Relaxed structures from a DFT study of these cases:
- a 2-atom Al cluster on bare WC(0001), ending in W
- a single Al adatom on bare WC(0001), ending in W
- a 3-atom Al cluster on bare WC(0001), ending in W
- a 4-atom Al cluster on bare WC(0001), ending in W
- a 5-atom Al cluster on bare WC(0001), ending in W
- a 6-atom Al cluster on bare WC(0001), ending in W

They can include metastable forms and reference structures, such as a clean host or a free molecule. Learned potentials proposed many of the starting structures, and made any amorphous part.

A slab (Al3C36W48, net moment 0.4 μB), relaxed in RPBE with the first 36 atoms held:
87
Lattice="10.0706 0 0 -5.0353 8.7213 0 0 0 27" pbc="T T F"
W 0 0 2
W 5.035 0 2
W 2.518 1.454 2
W 7.553 1.454 2
W 0 2.907 2
W 5.035 2.907 2
W -2.518 4.361 2
W 2.518 4.361 2
W 0 5.814 2
W 5.035 5.814 2
W -2.518 7.268 2
W 2.518 7.268 2
C 1.678 0 3.416
C 6.714 0 3.416
C -0.839 1.454 3.416
C 4.196 1.454 3.416
C 1.678 2.907 3.416
C 6.714 2.907 3.416
C -0.839 4.361 3.416
C 4.196 4.361 3.416
C -3.357 5.814 3.416
C 1.678 5.814 3.416
C -0.839 7.268 3.416
C 4.196 7.268 3.416
W 0 0 4.833
W 5.035 0 4.833
W 2.518 1.454 4.833
W 7.553 1.454 4.833
W 0 2.907 4.833
W 5.035 2.907 4.833
W -2.518 4.361 4.833
W 2.518 4.361 4.833
W 0 5.814 4.833
W 5.035 5.814 4.833
W -2.518 7.268 4.833
W 2.518 7.268 4.833
C 1.679 0.001 6.277
C -0.837 1.45 6.271
C 4.194 1.454 6.271
C 1.68 2.906 6.271
C 6.715 2.909 6.271
C -0.841 4.361 6.271
C 4.198 4.364 6.272
C -3.357 5.813 6.277
C 1.679 5.816 6.271
C -0.843 7.268 6.271
C 4.195 7.268 6.277
C 1.679 8.72 6.271
W 0 0.001 7.711
W 5.036 0.001 7.698
W 2.517 1.452 7.709
W 7.552 1.454 7.697
W 0 2.909 7.698
W 5.036 2.906 7.697
W -2.519 4.362 7.709
W 2.516 4.361 7.697
W 0 5.814 7.697
W 5.034 5.813 7.712
W -2.517 7.268 7.711
W 2.52 7.268 7.709
C -0.846 1.468 9.139
C 4.206 1.456 9.149
C 1.675 2.917 9.149
C 6.713 2.897 9.15
C 4.187 4.345 9.14
C 1.67 5.809 9.15
C -0.823 7.27 9.139
C 1.68 0.003 9.174
C 6.707 0.004 9.151
C -0.832 4.357 9.151
C 6.712 5.814 9.172
C 4.197 7.266 9.172
W 5.04 0.01 10.515
W 7.546 1.452 10.515
W 0.007 2.917 10.516
W 5.043 2.899 10.516
W 7.568 4.331 10.545
W 2.507 4.363 10.516
W 0.002 5.807 10.515
W 2.485 7.266 10.545
W -0.022 0.041 10.554
W 2.54 1.493 10.554
W 5.008 5.768 10.561
W -2.472 7.269 10.553
Al -3.408 5.973 12.726
Al 4.365 7.301 12.727
Al -3.375 8.688 12.718

A slab (Al3C36W48), relaxed in PBEsol with the first 36 atoms held:
87
Lattice="10.0706 0 0 -5.0353 8.7213 0 0 0 27" pbc="T T F"
W 0 0 2
W 5.035 0 2
W 2.518 1.454 2
W 7.553 1.454 2
W 0 2.907 2
W 5.035 2.907 2
W -2.518 4.361 2
W 2.518 4.361 2
W 0 5.814 2
W 5.035 5.814 2
W -2.518 7.268 2
W 2.518 7.268 2
C 1.678 0 3.416
C 6.714 0 3.416
C -0.839 1.454 3.416
C 4.196 1.454 3.416
C 1.678 2.907 3.416
C 6.714 2.907 3.416
C -0.839 4.361 3.416
C 4.196 4.361 3.416
C -3.357 5.814 3.416
C 1.678 5.814 3.416
C -0.839 7.268 3.416
C 4.196 7.268 3.416
W 0 0 4.833
W 5.035 0 4.833
W 2.518 1.454 4.833
W 7.553 1.454 4.833
W 0 2.907 4.833
W 5.035 2.907 4.833
W -2.518 4.361 4.833
W 2.518 4.361 4.833
W 0 5.814 4.833
W 5.035 5.814 4.833
W -2.518 7.268 4.833
W 2.518 7.268 4.833
C -0.837 1.45 6.247
C 4.194 1.454 6.247
C 1.68 2.906 6.247
C 6.715 2.909 6.247
C -0.841 4.361 6.247
C 4.198 4.364 6.247
C 1.679 5.816 6.247
C -0.843 7.268 6.247
C 1.679 8.72 6.247
C 1.679 0.001 6.252
C -3.357 5.813 6.253
C 4.195 7.268 6.253
W -0.001 0.002 7.666
W 5.037 0.001 7.654
W 2.517 1.453 7.666
W 7.551 1.454 7.654
W 0 2.909 7.654
W 5.036 2.905 7.655
W -2.518 4.362 7.666
W 2.516 4.36 7.655
W 0.001 5.813 7.654
W 5.034 5.812 7.667
W -2.515 7.268 7.666
W 2.519 7.268 7.666
C 1.679 0.001 9.105
C 6.707 0.007 9.085
C -0.849 1.472 9.074
C 4.206 1.456 9.085
C 1.675 2.917 9.085
C 6.711 2.897 9.085
C 4.186 4.343 9.074
C -0.83 4.358 9.085
C -3.357 5.814 9.106
C 1.671 5.807 9.085
C -0.818 7.268 9.074
C 4.195 7.268 9.106
W 5.04 0.01 10.43
W 7.542 1.452 10.43
W 0.006 2.916 10.43
W 5.042 2.898 10.43
W 2.507 4.362 10.43
W 0.004 5.805 10.43
W -0.025 0.044 10.465
W 2.536 1.486 10.459
W -2.5 4.329 10.459
W 5.01 5.771 10.465
W -2.468 7.268 10.465
W 2.481 7.268 10.459
Al -3.422 5.93 12.578
Al 4.329 7.269 12.578
Al -3.424 8.604 12.578

A slab (Al4C36W48), relaxed in r2SCAN+rVV10 with the first 36 atoms held:
88
Lattice="10.0706 0 0 -5.0353 8.7213 0 0 0 27" pbc="T T F"
W 0 0 2
W 5.035 0 2
W 2.518 1.454 2
W 7.553 1.454 2
W 0 2.907 2
W 5.035 2.907 2
W -2.518 4.361 2
W 2.518 4.361 2
W 0 5.814 2
W 5.035 5.814 2
W -2.518 7.268 2
W 2.518 7.268 2
C 1.678 0 3.416
C 6.714 0 3.416
C -0.839 1.454 3.416
C 4.196 1.454 3.416
C 1.678 2.907 3.416
C 6.714 2.907 3.416
C -0.839 4.361 3.416
C 4.196 4.361 3.416
C -3.357 5.814 3.416
C 1.678 5.814 3.416
C -0.839 7.268 3.416
C 4.196 7.268 3.416
W 0 0 4.833
W 5.035 0 4.833
W 2.518 1.454 4.833
W 7.553 1.454 4.833
W 0 2.907 4.833
W 5.035 2.907 4.833
W -2.518 4.361 4.833
W 2.518 4.361 4.833
W 0 5.814 4.833
W 5.035 5.814 4.833
W -2.518 7.268 4.833
W 2.518 7.268 4.833
C 1.679 0.001 6.256
C 6.709 0 6.258
C -0.839 1.453 6.251
C 4.197 1.453 6.263
C 1.681 2.906 6.253
C 6.713 2.907 6.255
C -0.838 4.363 6.252
C 4.197 4.358 6.253
C -3.356 5.814 6.251
C 1.678 5.816 6.254
C -0.837 7.272 6.258
C 4.193 7.268 6.252
W 5.033 0.005 7.685
W 2.518 1.454 7.677
W 7.555 1.452 7.668
W 0.004 2.909 7.661
W 5.036 2.907 7.677
W -2.515 4.358 7.664
W 2.516 4.365 7.668
W 0.001 5.819 7.67
W 5.032 5.812 7.662
W -2.517 7.265 7.668
W 2.513 7.269 7.67
W -5.034 8.718 7.664
C 6.707 0 9.119
C -0.813 1.45 9.083
C 1.676 2.924 9.094
C 6.735 2.903 9.103
C -0.831 4.362 9.1
C 4.182 4.37 9.094
C 1.676 5.816 9.107
C 6.702 5.788 9.084
C -0.838 7.271 9.119
C 4.188 7.26 9.101
C -3.366 8.699 9.104
C 4.19 1.463 9.158
W 7.606 1.447 10.444
W -0.005 2.907 10.45
W -2.538 7.217 10.444
W 5.03 0.008 10.532
W 2.439 1.459 10.485
W 5.07 2.978 10.486
W -2.495 4.377 10.459
W 2.516 4.364 10.459
W 0.006 5.807 10.463
W 5.037 5.818 10.45
W 2.52 7.258 10.464
W 5.011 8.709 10.459
Al 6.091 1.504 12.61
Al 3.653 2.393 12.603
Al -1.837 8.56 12.608
Al 4.755 0.48 14.507

A slab (Al4C36W48), relaxed in r2SCAN+rVV10 with the first 36 atoms held:
88
Lattice="10.0706 0 0 -5.0353 8.7213 0 0 0 27" pbc="T T F"
W 0 0 2
W 5.035 0 2
W 2.518 1.454 2
W 7.553 1.454 2
W 0 2.907 2
W 5.035 2.907 2
W -2.518 4.361 2
W 2.518 4.361 2
W 0 5.814 2
W 5.035 5.814 2
W -2.518 7.268 2
W 2.518 7.268 2
C 1.678 0 3.416
C 6.714 0 3.416
C -0.839 1.454 3.416
C 4.196 1.454 3.416
C 1.678 2.907 3.416
C 6.714 2.907 3.416
C -0.839 4.361 3.416
C 4.196 4.361 3.416
C -3.357 5.814 3.416
C 1.678 5.814 3.416
C -0.839 7.268 3.416
C 4.196 7.268 3.416
W 0 0 4.833
W 5.035 0 4.833
W 2.518 1.454 4.833
W 7.553 1.454 4.833
W 0 2.907 4.833
W 5.035 2.907 4.833
W -2.518 4.361 4.833
W 2.518 4.361 4.833
W 0 5.814 4.833
W 5.035 5.814 4.833
W -2.518 7.268 4.833
W 2.518 7.268 4.833
C 1.676 -0.001 6.255
C 6.715 0.003 6.259
C 4.198 1.453 6.256
C 9.228 1.452 6.26
C 1.678 2.906 6.251
C 6.715 2.906 6.264
C -0.841 4.359 6.255
C 4.197 4.358 6.253
C -3.356 5.814 6.255
C 1.678 5.818 6.253
C -0.839 7.269 6.254
C 4.195 7.271 6.257
W 10.068 0.001 7.672
W 2.517 1.452 7.66
W 7.55 1.456 7.683
W 0 2.906 7.665
W 5.038 2.904 7.67
W 2.514 4.359 7.655
W 7.552 4.36 7.673
W 0.001 5.816 7.66
W 5.032 5.819 7.661
W -2.518 7.266 7.664
W 2.52 7.271 7.67
W 0 8.719 7.669
C 4.188 1.441 9.102
C -0.833 1.465 9.109
C 1.685 2.907 9.089
C -0.821 4.361 9.097
C 4.18 4.354 9.072
C -3.359 5.832 9.099
C 1.679 5.818 9.096
C -0.841 7.264 9.098
C 4.203 7.272 9.117
C -3.353 8.72 9.101
C 1.673 8.709 9.117
C 6.718 2.904 9.161
W 2.504 1.457 10.445
W 2.493 4.357 10.441
W 0.009 5.829 10.447
W 5.009 5.757 10.446
W 0.029 0.02 10.508
W 7.601 1.383 10.521
W 0.016 2.918 10.451
W 4.97 2.918 10.48
W -2.475 4.427 10.472
W 2.524 7.237 10.467
W -2.505 7.302 10.461
W -0.007 8.714 10.462
Al 5.911 1.729 12.586
Al 8.111 3.017 12.587
Al 5.834 4.462 12.618
Al 5.124 7.209 12.624

A slab (Al4C36W48), relaxed in r2SCAN+rVV10 with the first 36 atoms held:
88
Lattice="10.0706 0 0 -5.0353 8.7213 0 0 0 27" pbc="T T F"
W 0 0 2
W 5.035 0 2
W 2.518 1.454 2
W 7.553 1.454 2
W 0 2.907 2
W 5.035 2.907 2
W -2.518 4.361 2
W 2.518 4.361 2
W 0 5.814 2
W 5.035 5.814 2
W -2.518 7.268 2
W 2.518 7.268 2
C 1.678 0 3.416
C 6.714 0 3.416
C -0.839 1.454 3.416
C 4.196 1.454 3.416
C 1.678 2.907 3.416
C 6.714 2.907 3.416
C -0.839 4.361 3.416
C 4.196 4.361 3.416
C -3.357 5.814 3.416
C 1.678 5.814 3.416
C -0.839 7.268 3.416
C 4.196 7.268 3.416
W 0 0 4.833
W 5.035 0 4.833
W 2.518 1.454 4.833
W 7.553 1.454 4.833
W 0 2.907 4.833
W 5.035 2.907 4.833
W -2.518 4.361 4.833
W 2.518 4.361 4.833
W 0 5.814 4.833
W 5.035 5.814 4.833
W -2.518 7.268 4.833
W 2.518 7.268 4.833
C 1.677 0 6.252
C 6.715 0.001 6.265
C 4.197 1.452 6.257
C 9.227 1.452 6.257
C 1.679 2.908 6.252
C 6.714 2.905 6.261
C -0.839 4.362 6.252
C 4.198 4.36 6.253
C 1.681 5.817 6.256
C 6.713 5.812 6.252
C -0.838 7.269 6.253
C 4.193 7.269 6.258
W 10.069 0.002 7.669
W 2.516 1.453 7.66
W 7.548 1.454 7.684
W 0.003 2.905 7.659
W 5.035 2.909 7.671
W 2.521 4.361 7.662
W 7.552 4.36 7.664
W 0.001 5.814 7.662
W 5.032 5.815 7.666
W -2.52 7.268 7.658
W 2.516 7.272 7.679
W 0.002 8.719 7.674
C 1.682 -0.001 9.091
C -0.828 1.456 9.112
C 4.18 1.455 9.093
C 1.677 2.907 9.097
C 6.694 2.932 9.135
C -0.818 4.351 9.073
C 4.199 4.366 9.102
C 1.677 5.801 9.101
C 6.7 5.821 9.088
C -0.849 7.253 9.096
C 4.208 7.268 9.111
C 6.716 0.001 9.163
W 2.483 1.449 10.449
W 0.004 2.937 10.445
W 2.524 4.34 10.447
W -2.543 7.269 10.44
W 4.958 0.001 10.479
W 7.58 1.525 10.497
W 4.984 2.882 10.487
W -2.449 4.433 10.473
W 0.011 5.809 10.451
W 5.055 5.8 10.461
W 2.562 7.193 10.512
W -5.026 8.714 10.462
Al 8.144 0.086 12.58
Al 6.408 3.809 12.622
Al 0.909 7.478 12.571
Al 5.733 1.365 12.653

A slab (Al4C36W48), relaxed in r2SCAN+rVV10 with the first 36 atoms held:
88
Lattice="10.0706 0 0 -5.0353 8.7213 0 0 0 27" pbc="T T F"
W 0 0 2
W 5.035 0 2
W 2.518 1.454 2
W 7.553 1.454 2
W 0 2.907 2
W 5.035 2.907 2
W -2.518 4.361 2
W 2.518 4.361 2
W 0 5.814 2
W 5.035 5.814 2
W -2.518 7.268 2
W 2.518 7.268 2
C 1.678 0 3.416
C 6.714 0 3.416
C -0.839 1.454 3.416
C 4.196 1.454 3.416
C 1.678 2.907 3.416
C 6.714 2.907 3.416
C -0.839 4.361 3.416
C 4.196 4.361 3.416
C -3.357 5.814 3.416
C 1.678 5.814 3.416
C -0.839 7.268 3.416
C 4.196 7.268 3.416
W 0 0 4.833
W 5.035 0 4.833
W 2.518 1.454 4.833
W 7.553 1.454 4.833
W 0 2.907 4.833
W 5.035 2.907 4.833
W -2.518 4.361 4.833
W 2.518 4.361 4.833
W 0 5.814 4.833
W 5.035 5.814 4.833
W -2.518 7.268 4.833
W 2.518 7.268 4.833
C 1.679 0.001 6.257
C 6.71 0 6.259
C -0.839 1.453 6.252
C 4.196 1.453 6.265
C 1.681 2.906 6.254
C 6.712 2.907 6.257
C -0.838 4.363 6.253
C 4.196 4.358 6.254
C -3.357 5.814 6.252
C 1.677 5.816 6.255
C -0.837 7.271 6.259
C 4.194 7.268 6.253
W 5.033 0.004 7.682
W 2.517 1.454 7.676
W 7.556 1.452 7.666
W 0.004 2.909 7.659
W 5.036 2.908 7.676
W -2.515 4.358 7.662
W 2.515 4.365 7.666
W 0.001 5.818 7.667
W 5.032 5.812 7.659
W -2.518 7.265 7.666
W 2.514 7.269 7.667
W 5.036 8.718 7.662
C 6.711 0.001 9.118
C -0.813 1.452 9.086
C 1.676 2.925 9.094
C 6.738 2.905 9.105
C -0.83 4.364 9.101
C 4.182 4.372 9.094
C 1.676 5.819 9.107
C 6.703 5.792 9.086
C -0.838 7.272 9.118
C 4.189 7.261 9.101
C -3.366 8.7 9.105
C 4.19 1.464 9.16
W 7.602 1.445 10.443
W -0.006 2.906 10.448
W 5.039 5.82 10.448
W -2.536 7.221 10.443
W 5.032 0.005 10.524
W 2.436 1.458 10.488
W 5.072 2.98 10.487
W -2.495 4.378 10.456
W 2.515 4.364 10.454
W 0.007 5.805 10.461
W 2.523 7.257 10.461
W 5.008 8.711 10.456
Al 6.034 1.484 12.609
Al 3.63 2.435 12.597
Al -1.783 8.598 12.609
Al 4.78 0.444 14.561

A slab (Al4C36W48), relaxed in r2SCAN+rVV10 with the first 36 atoms held:
88
Lattice="10.0706 0 0 -5.0353 8.7213 0 0 0 27" pbc="T T F"
W 0 0 2
W 5.035 0 2
W 2.518 1.454 2
W 7.553 1.454 2
W 0 2.907 2
W 5.035 2.907 2
W -2.518 4.361 2
W 2.518 4.361 2
W 0 5.814 2
W 5.035 5.814 2
W -2.518 7.268 2
W 2.518 7.268 2
C 1.678 0 3.416
C 6.714 0 3.416
C -0.839 1.454 3.416
C 4.196 1.454 3.416
C 1.678 2.907 3.416
C 6.714 2.907 3.416
C -0.839 4.361 3.416
C 4.196 4.361 3.416
C -3.357 5.814 3.416
C 1.678 5.814 3.416
C -0.839 7.268 3.416
C 4.196 7.268 3.416
W 0 0 4.833
W 5.035 0 4.833
W 2.518 1.454 4.833
W 7.553 1.454 4.833
W 0 2.907 4.833
W 5.035 2.907 4.833
W -2.518 4.361 4.833
W 2.518 4.361 4.833
W 0 5.814 4.833
W 5.035 5.814 4.833
W -2.518 7.268 4.833
W 2.518 7.268 4.833
C 6.714 0.003 6.254
C -0.841 1.454 6.256
C 4.198 1.455 6.254
C 1.679 2.908 6.252
C 6.714 2.908 6.265
C -0.843 4.361 6.258
C 4.197 4.36 6.256
C -3.355 5.811 6.258
C 1.676 5.814 6.253
C -0.84 7.266 6.254
C 4.196 7.269 6.252
C -3.356 8.719 6.253
W 0.002 0.003 7.662
W 2.521 1.452 7.66
W 7.553 1.454 7.677
W 0.003 2.909 7.666
W 5.035 2.907 7.677
W 2.519 4.364 7.662
W 7.55 4.357 7.682
W -0.004 5.814 7.667
W 5.035 5.817 7.667
W -2.516 7.265 7.667
W 2.514 7.27 7.66
W -0.002 8.718 7.667
C 4.193 1.436 9.095
C -0.816 1.457 9.105
C 1.703 2.909 9.085
C -0.841 4.36 9.116
C 4.188 4.383 9.105
C -3.356 5.812 9.116
C 1.672 5.821 9.1
C -0.842 7.264 9.106
C 4.185 7.29 9.085
C -3.348 8.719 9.1
C 1.665 8.71 9.095
C 6.708 2.897 9.161
W 2.51 1.453 10.448
W 0.047 2.915 10.443
W 5.018 5.859 10.444
W 2.521 7.261 10.448
W 7.591 1.38 10.49
W 4.952 2.904 10.49
W -2.517 4.362 10.52
W 2.491 4.371 10.456
W 0.005 5.825 10.46
W -2.511 7.277 10.46
W -5.013 8.704 10.456
W -0.003 8.717 10.454
Al 6.136 1.906 12.596
Al -1.54 2.877 12.609
Al 5.779 4.465 12.61
Al 7.363 4.03 14.558

A slab (Al4C36W48), relaxed in RPBE with the first 36 atoms held:
88
Lattice="10.0706 0 0 -5.0353 8.7213 0 0 0 27" pbc="T T F"
W 0 0 2
W 5.035 0 2
W 2.518 1.454 2
W 7.553 1.454 2
W 0 2.907 2
W 5.035 2.907 2
W -2.518 4.361 2
W 2.518 4.361 2
W 0 5.814 2
W 5.035 5.814 2
W -2.518 7.268 2
W 2.518 7.268 2
C 1.678 0 3.416
C 6.714 0 3.416
C -0.839 1.454 3.416
C 4.196 1.454 3.416
C 1.678 2.907 3.416
C 6.714 2.907 3.416
C -0.839 4.361 3.416
C 4.196 4.361 3.416
C -3.357 5.814 3.416
C 1.678 5.814 3.416
C -0.839 7.268 3.416
C 4.196 7.268 3.416
W 0 0 4.833
W 5.035 0 4.833
W 2.518 1.454 4.833
W 7.553 1.454 4.833
W 0 2.907 4.833
W 5.035 2.907 4.833
W -2.518 4.361 4.833
W 2.518 4.361 4.833
W 0 5.814 4.833
W 5.035 5.814 4.833
W -2.518 7.268 4.833
W 2.518 7.268 4.833
C 1.676 0 6.271
C 6.715 0.001 6.282
C 4.197 1.452 6.275
C 9.227 1.452 6.275
C 1.679 2.908 6.27
C 6.714 2.904 6.279
C -0.839 4.362 6.27
C 4.199 4.36 6.272
C 1.681 5.817 6.274
C 6.713 5.812 6.271
C -0.838 7.269 6.271
C 4.193 7.269 6.276
W 10.068 0.001 7.705
W 2.516 1.453 7.696
W 7.548 1.453 7.719
W 0.002 2.905 7.695
W 5.036 2.908 7.707
W 2.521 4.361 7.697
W 7.552 4.36 7.699
W 0.001 5.814 7.698
W 5.032 5.815 7.701
W -2.52 7.268 7.693
W 2.517 7.271 7.714
W 0.003 8.719 7.71
C 1.681 -0.001 9.144
C 4.183 1.456 9.148
C 1.676 2.907 9.149
C -0.821 4.353 9.128
C 6.702 5.82 9.141
C -0.848 7.256 9.15
C 6.716 0 9.214
C -0.831 1.456 9.166
C 6.697 2.931 9.187
C 4.199 4.365 9.154
C 1.678 5.803 9.153
C 4.205 7.267 9.163
W 4.966 -0.001 10.549
W 2.486 1.449 10.516
W 0.002 2.934 10.513
W 2.522 4.343 10.512
W -2.454 4.427 10.541
W 0.012 5.81 10.52
W 5.054 5.8 10.526
W -2.539 7.27 10.509
W -5.027 8.714 10.53
W 7.578 1.515 10.569
W 4.987 2.888 10.556
W 2.56 7.197 10.58
Al 8.155 0.093 12.702
Al 0.9 7.456 12.693
Al 5.697 1.372 12.774
Al 6.452 3.811 12.752

A slab (Al4C36W48), relaxed in PBEsol with the first 36 atoms held:
88
Lattice="10.0706 0 0 -5.0353 8.7213 0 0 0 27" pbc="T T F"
W 0 0 2
W 5.035 0 2
W 2.518 1.454 2
W 7.553 1.454 2
W 0 2.907 2
W 5.035 2.907 2
W -2.518 4.361 2
W 2.518 4.361 2
W 0 5.814 2
W 5.035 5.814 2
W -2.518 7.268 2
W 2.518 7.268 2
C 1.678 0 3.416
C 6.714 0 3.416
C -0.839 1.454 3.416
C 4.196 1.454 3.416
C 1.678 2.907 3.416
C 6.714 2.907 3.416
C -0.839 4.361 3.416
C 4.196 4.361 3.416
C -3.357 5.814 3.416
C 1.678 5.814 3.416
C -0.839 7.268 3.416
C 4.196 7.268 3.416
W 0 0 4.833
W 5.035 0 4.833
W 2.518 1.454 4.833
W 7.553 1.454 4.833
W 0 2.907 4.833
W 5.035 2.907 4.833
W -2.518 4.361 4.833
W 2.518 4.361 4.833
W 0 5.814 4.833
W 5.035 5.814 4.833
W -2.518 7.268 4.833
W 2.518 7.268 4.833
C 1.677 0 6.246
C 4.197 1.452 6.25
C 1.679 2.908 6.245
C -0.839 4.361 6.245
C 4.198 4.36 6.247
C 1.681 5.817 6.249
C 6.713 5.812 6.246
C -0.838 7.269 6.246
C 6.715 0.001 6.257
C 9.227 1.452 6.25
C 6.714 2.905 6.254
C 4.193 7.269 6.251
W -0.002 0.001 7.661
W 2.516 1.453 7.653
W 7.548 1.454 7.674
W 0.003 2.905 7.652
W 5.034 2.909 7.662
W -2.518 4.36 7.654
W 2.52 4.361 7.654
W 0.001 5.813 7.654
W 5.032 5.815 7.658
W -2.52 7.268 7.651
W 2.517 7.271 7.669
W 0.002 8.719 7.664
C 6.716 0 9.146
C -0.828 1.456 9.099
C 4.18 1.456 9.079
C 1.676 2.907 9.085
C 6.694 2.933 9.118
C -0.817 4.351 9.061
C 4.199 4.367 9.09
C 1.677 5.802 9.087
C 6.7 5.821 9.075
C -0.849 7.253 9.084
C 4.208 7.267 9.097
C -3.354 8.72 9.079
W 2.485 1.45 10.43
W 0.001 2.933 10.429
W 2.521 4.343 10.428
W -2.449 4.43 10.447
W 0.012 5.811 10.436
W 5.055 5.8 10.443
W -2.54 7.268 10.424
W -5.026 8.714 10.445
W 4.963 0 10.456
W 7.577 1.52 10.474
W 4.984 2.885 10.468
W 2.56 7.195 10.487
Al 0.907 7.461 12.548
Al 8.158 0.088 12.557
Al 5.727 1.363 12.627
Al 6.416 3.813 12.597

A slab (Al4C36W48), relaxed in RPBE with the first 36 atoms held:
88
Lattice="10.0706 0 0 -5.0353 8.7213 0 0 0 27" pbc="T T F"
W 0 0 2
W 5.035 0 2
W 2.518 1.454 2
W 7.553 1.454 2
W 0 2.907 2
W 5.035 2.907 2
W -2.518 4.361 2
W 2.518 4.361 2
W 0 5.814 2
W 5.035 5.814 2
W -2.518 7.268 2
W 2.518 7.268 2
C 1.678 0 3.416
C 6.714 0 3.416
C -0.839 1.454 3.416
C 4.196 1.454 3.416
C 1.678 2.907 3.416
C 6.714 2.907 3.416
C -0.839 4.361 3.416
C 4.196 4.361 3.416
C -3.357 5.814 3.416
C 1.678 5.814 3.416
C -0.839 7.268 3.416
C 4.196 7.268 3.416
W 0 0 4.833
W 5.035 0 4.833
W 2.518 1.454 4.833
W 7.553 1.454 4.833
W 0 2.907 4.833
W 5.035 2.907 4.833
W -2.518 4.361 4.833
W 2.518 4.361 4.833
W 0 5.814 4.833
W 5.035 5.814 4.833
W -2.518 7.268 4.833
W 2.518 7.268 4.833
C 6.714 0.003 6.272
C -0.84 1.454 6.274
C 4.198 1.455 6.272
C 1.678 2.908 6.27
C 6.714 2.908 6.283
C -0.843 4.361 6.277
C 4.197 4.36 6.275
C -3.355 5.811 6.277
C 1.677 5.814 6.271
C -0.84 7.267 6.272
C 4.197 7.268 6.27
C -3.356 8.72 6.271
W 0.002 0.002 7.697
W 2.521 1.452 7.695
W 7.553 1.454 7.712
W 0.002 2.909 7.703
W 5.036 2.907 7.712
W 2.519 4.364 7.697
W 7.551 4.357 7.718
W -0.004 5.814 7.702
W 5.036 5.816 7.703
W -2.517 7.264 7.702
W 2.515 7.27 7.695
W -0.002 8.718 7.702
C 4.194 1.439 9.148
C 1.699 2.909 9.14
C 4.187 7.287 9.14
C 1.667 8.712 9.148
C -0.82 1.457 9.156
C 6.709 2.899 9.212
C -0.844 4.362 9.168
C 4.189 4.379 9.156
C -3.354 5.811 9.168
C 1.672 5.821 9.151
C -0.842 7.264 9.157
C -3.348 8.719 9.151
W 2.51 1.453 10.515
W 0.042 2.913 10.516
W 2.496 4.372 10.521
W 0.004 5.823 10.524
W 5.019 5.853 10.516
W -2.512 7.276 10.524
W 2.521 7.261 10.515
W -5.015 8.708 10.521
W -0.003 8.717 10.521
W 7.589 1.387 10.559
W 4.959 2.905 10.559
W -2.517 4.362 10.595
Al 6.117 1.874 12.708
Al -1.53 2.882 12.73
Al 5.777 4.476 12.731
Al 7.28 3.889 14.773

A slab (Al4C36W48), relaxed in PBEsol with the first 36 atoms held:
88
Lattice="10.0706 0 0 -5.0353 8.7213 0 0 0 27" pbc="T T F"
W 0 0 2
W 5.035 0 2
W 2.518 1.454 2
W 7.553 1.454 2
W 0 2.907 2
W 5.035 2.907 2
W -2.518 4.361 2
W 2.518 4.361 2
W 0 5.814 2
W 5.035 5.814 2
W -2.518 7.268 2
W 2.518 7.268 2
C 1.678 0 3.416
C 6.714 0 3.416
C -0.839 1.454 3.416
C 4.196 1.454 3.416
C 1.678 2.907 3.416
C 6.714 2.907 3.416
C -0.839 4.361 3.416
C 4.196 4.361 3.416
C -3.357 5.814 3.416
C 1.678 5.814 3.416
C -0.839 7.268 3.416
C 4.196 7.268 3.416
W 0 0 4.833
W 5.035 0 4.833
W 2.518 1.454 4.833
W 7.553 1.454 4.833
W 0 2.907 4.833
W 5.035 2.907 4.833
W -2.518 4.361 4.833
W 2.518 4.361 4.833
W 0 5.814 4.833
W 5.035 5.814 4.833
W -2.518 7.268 4.833
W 2.518 7.268 4.833
C 6.714 0.003 6.247
C -0.84 1.454 6.25
C 4.198 1.455 6.248
C 1.679 2.908 6.246
C 1.677 5.814 6.247
C -0.84 7.266 6.248
C 4.196 7.268 6.246
C -3.356 8.72 6.247
C 6.714 2.908 6.258
C -0.843 4.361 6.252
C 4.197 4.36 6.25
C -3.355 5.811 6.252
W 0.002 0.002 7.654
W 2.52 1.452 7.652
W 7.553 1.453 7.667
W 0.003 2.909 7.659
W 5.035 2.907 7.667
W 2.518 4.364 7.654
W 7.55 4.357 7.672
W -0.004 5.814 7.659
W 5.035 5.818 7.659
W -2.517 7.264 7.659
W 2.515 7.269 7.652
W -0.002 8.717 7.658
C 4.193 1.436 9.081
C -0.817 1.458 9.09
C 1.702 2.909 9.074
C 6.708 2.897 9.144
C -0.843 4.361 9.102
C 4.188 4.382 9.09
C -3.355 5.811 9.102
C 1.672 5.821 9.086
C -0.842 7.263 9.093
C 4.186 7.289 9.074
C -3.348 8.719 9.086
C 1.665 8.71 9.081
W 2.51 1.453 10.429
W 0.045 2.914 10.428
W 2.495 4.372 10.436
W 0.005 5.822 10.439
W 5.019 5.857 10.428
W -2.513 7.277 10.439
W 2.521 7.261 10.429
W -5.015 8.707 10.436
W -0.002 8.717 10.435
W 7.59 1.383 10.465
W 4.955 2.904 10.465
W 7.552 4.36 10.498
Al 6.121 1.881 12.572
Al -1.538 2.88 12.585
Al 5.781 4.468 12.584
Al 7.285 3.897 14.585
